Relaxed structures from a DFT study of the reaction P (second layer) + Ge (top layer) → P (top layer) + Ge (second layer) (direct exchange between the top two layers; the two bonded atoms swap places directly, with no adatom or vacancy to help) on clean Si(001)-2×1, with its top layer of Ge

They can include metastable forms and reference structures, such as a clean host or a free molecule. Learned potentials proposed many of the starting structures, and made any amorphous part.

A slab (Ge16H32PSi95, net moment 1 μB), relaxed in r2SCAN+rVV10 with the first 64 atoms held:
144
Lattice="15.3748 0 0 0 15.3748 0 0 0 22.5" pbc="T T F"
H 1.922 0.789 6
H 5.766 0.789 6
H 9.609 0.789 6
H 13.453 0.789 6
H 1.922 3.055 6
H 5.766 3.055 6
H 9.609 3.055 6
H 13.453 3.055 6
H 1.922 4.633 6
H 5.766 4.633 6
H 9.609 4.633 6
H 13.453 4.633 6
H 1.922 6.899 6
H 5.766 6.899 6
H 9.609 6.899 6
H 13.453 6.899 6
H 1.922 8.476 6
H 5.766 8.476 6
H 9.609 8.476 6
H 13.453 8.476 6
H 1.922 10.742 6
H 5.766 10.742 6
H 9.609 10.742 6
H 13.453 10.742 6
H 1.922 12.32 6
H 5.766 12.32 6
H 9.609 12.32 6
H 13.453 12.32 6
H 1.922 14.586 6
H 5.766 14.586 6
H 9.609 14.586 6
H 13.453 14.586 6
Si 1.922 1.922 6.968
Si 5.766 1.922 6.968
Si 9.609 1.922 6.968
Si 13.453 1.922 6.968
Si 1.922 5.766 6.968
Si 5.766 5.766 6.968
Si 9.609 5.766 6.968
Si 13.453 5.766 6.968
Si 1.922 9.609 6.968
Si 5.766 9.609 6.968
Si 9.609 9.609 6.968
Si 13.453 9.609 6.968
Si 1.922 13.453 6.968
Si 5.766 13.453 6.968
Si 9.609 13.453 6.968
Si 13.453 13.453 6.968
Si 0 1.922 8.327
Si 3.844 1.922 8.327
Si 7.687 1.922 8.327
Si 11.531 1.922 8.327
Si 0 5.766 8.327
Si 3.844 5.766 8.327
Si 7.687 5.766 8.327
Si 11.531 5.766 8.327
Si 0 9.609 8.327
Si 3.844 9.609 8.327
Si 7.687 9.609 8.327
Si 11.531 9.609 8.327
Si 0 13.453 8.327
Si 3.844 13.453 8.327
Si 7.687 13.453 8.327
Si 11.531 13.453 8.327
Si 3.856 -0.001 9.686
Si 7.643 0 9.689
Si 11.541 -0.001 9.685
Si 15.319 0.001 9.686
Si 3.89 3.845 9.683
Si 7.671 3.841 9.674
Si 11.577 3.846 9.688
Si 15.358 3.845 9.686
Si 3.86 7.684 9.686
Si 7.642 7.691 9.677
Si 11.549 7.687 9.682
Si 15.327 7.688 9.685
Si 3.893 11.532 9.681
Si 7.677 11.529 9.684
Si 11.584 11.53 9.684
Si 15.359 11.531 9.685
Si 1.895 -0.001 10.963
Si 9.591 0.009 10.976
Si 1.944 3.841 10.965
Si 9.617 3.826 10.963
Si 1.904 7.682 10.968
Si 9.587 7.697 10.961
Si 1.944 11.531 10.962
Si 9.636 11.533 10.965
Si 13.423 0.009 11.122
Si 5.792 3.821 11.109
Si 13.473 3.843 11.121
Si 5.755 7.694 11.115
Si 13.43 7.693 11.118
Si 5.789 11.536 11.111
Si 13.476 11.537 11.123
Si 5.742 15.372 11.118
Si 1.911 1.92 12.302
Si 9.576 1.925 12.322
Si 1.948 5.76 12.307
Si 9.592 5.764 12.268
Si 1.922 9.608 12.297
Si 9.615 9.612 12.306
Si 1.919 13.451 12.301
Si 9.61 13.453 12.298
Si 5.762 1.911 12.52
Si 13.425 1.928 12.526
Si 5.795 5.754 12.487
Si 13.442 5.772 12.506
Si 5.758 9.618 12.504
Si 13.453 9.614 12.52
Si 5.766 13.45 12.515
Si 13.444 13.461 12.518
P 7.797 5.767 13.674
Si 0.057 1.796 13.789
Si 7.75 1.833 13.788
Si 3.764 2.05 13.787
Si 11.426 2.106 13.807
Si 3.81 5.63 13.814
Si 11.425 5.652 13.775
Si 0.077 5.891 13.788
Si 0.078 9.482 13.791
Si 7.747 9.46 13.772
Si 3.77 9.743 13.788
Si 11.464 9.774 13.813
Si 3.769 13.324 13.79
Si 11.447 13.36 13.796
Si 0.067 13.585 13.792
Si 7.764 13.564 13.79
Ge 2.904 0 14.6
Ge 10.571 0.042 14.589
Ge 0.931 3.841 14.604
Ge 2.927 7.686 14.597
Ge 10.586 7.713 14.565
Ge 0.934 11.537 14.601
Ge 8.624 11.501 14.613
Ge 8.399 3.843 14.96
Ge 8.158 7.574 15.305
Ge 0.521 0.004 15.402
Ge 8.196 0.01 15.378
Ge 3.32 3.831 15.414
Ge 10.943 3.904 15.428
Ge 0.542 7.684 15.4
Ge 3.318 11.534 15.406
Ge 11.007 11.565 15.415

A slab (Ge16H32PSi95, net moment 1 μB), relaxed in r2SCAN+rVV10 with the first 64 atoms held:
144
Lattice="15.3748 0 0 0 15.3748 0 0 0 22.5" pbc="T T F"
H 1.922 0.789 6
H 5.766 0.789 6
H 9.609 0.789 6
H 13.453 0.789 6
H 1.922 3.055 6
H 5.766 3.055 6
H 9.609 3.055 6
H 13.453 3.055 6
H 1.922 4.633 6
H 5.766 4.633 6
H 9.609 4.633 6
H 13.453 4.633 6
H 1.922 6.899 6
H 5.766 6.899 6
H 9.609 6.899 6
H 13.453 6.899 6
H 1.922 8.476 6
H 5.766 8.476 6
H 9.609 8.476 6
H 13.453 8.476 6
H 1.922 10.742 6
H 5.766 10.742 6
H 9.609 10.742 6
H 13.453 10.742 6
H 1.922 12.32 6
H 5.766 12.32 6
H 9.609 12.32 6
H 13.453 12.32 6
H 1.922 14.586 6
H 5.766 14.586 6
H 9.609 14.586 6
H 13.453 14.586 6
Si 1.922 1.922 6.968
Si 5.766 1.922 6.968
Si 9.609 1.922 6.968
Si 13.453 1.922 6.968
Si 1.922 5.766 6.968
Si 5.766 5.766 6.968
Si 9.609 5.766 6.968
Si 13.453 5.766 6.968
Si 1.922 9.609 6.968
Si 5.766 9.609 6.968
Si 9.609 9.609 6.968
Si 13.453 9.609 6.968
Si 1.922 13.453 6.968
Si 5.766 13.453 6.968
Si 9.609 13.453 6.968
Si 13.453 13.453 6.968
Si 0 1.922 8.327
Si 3.844 1.922 8.327
Si 7.687 1.922 8.327
Si 11.531 1.922 8.327
Si 0 5.766 8.327
Si 3.844 5.766 8.327
Si 7.687 5.766 8.327
Si 11.531 5.766 8.327
Si 0 9.609 8.327
Si 3.844 9.609 8.327
Si 7.687 9.609 8.327
Si 11.531 9.609 8.327
Si 0 13.453 8.327
Si 3.844 13.453 8.327
Si 7.687 13.453 8.327
Si 11.531 13.453 8.327
Si 3.898 0 9.685
Si 7.677 0.001 9.685
Si 11.583 0 9.685
Si 15.364 -0.001 9.683
Si 3.858 3.844 9.686
Si 7.64 3.844 9.686
Si 11.549 3.842 9.681
Si 15.322 3.844 9.685
Si 3.883 7.689 9.677
Si 7.667 7.687 9.68
Si 11.583 7.688 9.682
Si 15.357 7.687 9.684
Si 3.863 11.529 9.689
Si 7.64 11.531 9.685
Si 11.549 11.532 9.681
Si 15.325 11.531 9.685
Si 1.948 -0.001 10.963
Si 9.634 0.004 10.966
Si 1.898 3.843 10.963
Si 9.592 3.838 10.963
Si 1.939 7.687 10.963
Si 9.626 7.693 10.954
Si 1.901 11.53 10.964
Si 9.592 11.539 10.961
Si 5.795 0.002 11.122
Si 5.744 3.844 11.124
Si 13.427 3.845 11.123
Si 5.774 7.694 11.103
Si 13.476 7.686 11.121
Si 5.751 11.526 11.129
Si 13.429 11.528 11.121
Si 13.481 15.372 11.118
Si 1.924 1.921 12.299
Si 9.617 1.923 12.309
Si 1.907 5.765 12.299
Si 9.638 5.769 12.268
Si 1.921 9.608 12.301
Si 9.623 9.614 12.28
Si 1.924 13.452 12.301
Si 9.615 13.458 12.3
Si 5.771 1.924 12.522
Si 13.456 1.918 12.513
Si 5.721 5.784 12.497
Si 13.441 5.768 12.521
Si 5.769 9.594 12.523
Si 13.448 9.605 12.516
Si 5.768 13.453 12.517
Si 13.454 13.451 12.516
Si 3.772 1.796 13.793
Si 11.469 1.78 13.8
Si 0.076 2.045 13.79
Si 7.768 2.051 13.802
Si 0.062 5.632 13.794
Ge 7.764 5.707 13.776
Si 3.748 5.903 13.796
Si 11.437 5.892 13.788
Si 3.769 9.478 13.796
Si 11.446 9.477 13.784
Si 7.797 9.639 13.765
Si 0.071 9.734 13.79
Si 0.075 13.319 13.793
Si 7.763 13.306 13.791
Si 3.773 13.584 13.794
Si 11.46 13.584 13.796
Ge 2.903 3.844 14.603
Ge 10.609 3.83 14.596
Ge 0.926 7.683 14.604
Ge 2.912 11.532 14.602
Ge 10.601 11.529 14.587
Ge 0.937 15.369 14.603
Ge 8.629 15.362 14.616
P 8.419 7.718 14.768
Ge 3.32 0.002 15.407
Ge 0.521 3.838 15.405
Ge 8.235 3.855 15.414
Ge 3.307 7.691 15.414
Ge 10.802 7.694 15.371
Ge 0.528 11.526 15.405
Ge 8.219 11.471 15.358
Ge 11.014 15.367 15.416

A slab (Ge16H32PSi95, net moment 1 μB), relaxed in r2SCAN+rVV10 with the first 64 atoms held:
144
Lattice="15.3748 0 0 0 15.3748 0 0 0 22.5" pbc="T T F"
H 1.922 0.789 6
H 5.766 0.789 6
H 9.609 0.789 6
H 13.453 0.789 6
H 1.922 3.055 6
H 5.766 3.055 6
H 9.609 3.055 6
H 13.453 3.055 6
H 1.922 4.633 6
H 5.766 4.633 6
H 9.609 4.633 6
H 13.453 4.633 6
H 1.922 6.899 6
H 5.766 6.899 6
H 9.609 6.899 6
H 13.453 6.899 6
H 1.922 8.476 6
H 5.766 8.476 6
H 9.609 8.476 6
H 13.453 8.476 6
H 1.922 10.742 6
H 5.766 10.742 6
H 9.609 10.742 6
H 13.453 10.742 6
H 1.922 12.32 6
H 5.766 12.32 6
H 9.609 12.32 6
H 13.453 12.32 6
H 1.922 14.586 6
H 5.766 14.586 6
H 9.609 14.586 6
H 13.453 14.586 6
Si 1.922 1.922 6.968
Si 5.766 1.922 6.968
Si 9.609 1.922 6.968
Si 13.453 1.922 6.968
Si 1.922 5.766 6.968
Si 5.766 5.766 6.968
Si 9.609 5.766 6.968
Si 13.453 5.766 6.968
Si 1.922 9.609 6.968
Si 5.766 9.609 6.968
Si 9.609 9.609 6.968
Si 13.453 9.609 6.968
Si 1.922 13.453 6.968
Si 5.766 13.453 6.968
Si 9.609 13.453 6.968
Si 13.453 13.453 6.968
Si 0 1.922 8.327
Si 3.844 1.922 8.327
Si 7.687 1.922 8.327
Si 11.531 1.922 8.327
Si 0 5.766 8.327
Si 3.844 5.766 8.327
Si 7.687 5.766 8.327
Si 11.531 5.766 8.327
Si 0 9.609 8.327
Si 3.844 9.609 8.327
Si 7.687 9.609 8.327
Si 11.531 9.609 8.327
Si 0 13.453 8.327
Si 3.844 13.453 8.327
Si 7.687 13.453 8.327
Si 11.531 13.453 8.327
Si 3.893 -0.001 9.681
Si 7.677 0.002 9.684
Si 11.584 0 9.684
Si 15.359 0 9.685
Si 3.86 3.848 9.686
Si 7.642 3.84 9.677
Si 11.549 3.844 9.682
Si 15.328 3.844 9.685
Si 3.891 7.686 9.683
Si 7.672 7.69 9.674
Si 11.577 7.684 9.688
Si 15.359 7.686 9.685
Si 3.856 11.533 9.685
Si 7.642 11.531 9.689
Si 11.541 11.532 9.685
Si 15.319 11.531 9.686
Si 1.944 0 10.962
Si 1.904 3.849 10.968
Si 9.587 3.833 10.96
Si 1.945 7.69 10.965
Si 9.617 7.704 10.963
Si 1.895 11.532 10.963
Si 9.59 11.522 10.976
Si 9.636 15.373 10.964
Si 5.755 3.836 11.114
Si 13.431 3.839 11.118
Si 5.793 7.711 11.109
Si 13.474 7.688 11.121
Si 5.742 11.535 11.118
Si 13.423 11.523 11.123
Si 5.789 15.37 11.11
Si 13.476 15.369 11.124
Si 1.923 1.923 12.297
Si 9.616 1.918 12.307
Si 1.949 5.771 12.307
Si 9.597 5.765 12.268
Si 1.911 9.611 12.301
Si 9.58 9.606 12.322
Si 1.919 13.455 12.301
Si 9.611 13.453 12.298
Si 5.759 1.913 12.503
Si 13.453 1.918 12.519
Si 5.796 5.778 12.486
Si 13.444 5.761 12.507
Si 5.762 9.621 12.519
Si 13.426 9.603 12.525
Si 13.444 13.445 12.519
Si 5.767 13.457 12.515
P 7.798 5.76 13.671
Si 3.771 1.791 13.788
Si 11.465 1.759 13.814
Si 0.078 2.046 13.791
Si 7.747 2.069 13.772
Si 0.078 5.637 13.79
Si 3.811 5.904 13.815
Si 11.428 5.881 13.778
Si 11.428 9.428 13.807
Si 3.765 9.485 13.786
Si 0.058 9.732 13.789
Si 7.752 9.699 13.786
Si 0.068 13.318 13.793
Si 7.765 13.342 13.79
Si 11.447 13.549 13.797
Si 3.77 13.585 13.791
Ge 8.625 0.029 14.615
Ge 2.928 3.848 14.597
Ge 10.59 3.821 14.569
Ge 0.931 7.688 14.606
Ge 2.905 11.534 14.6
Ge 10.572 11.491 14.591
Ge 0.934 15.367 14.602
Ge 8.409 7.687 14.948
Ge 8.161 3.956 15.303
Ge 3.318 0.001 15.406
Ge 0.542 3.844 15.401
Ge 10.953 7.63 15.432
Ge 3.321 7.703 15.414
Ge 0.522 11.524 15.403
Ge 8.196 11.521 15.378
Ge 11.008 15.344 15.417
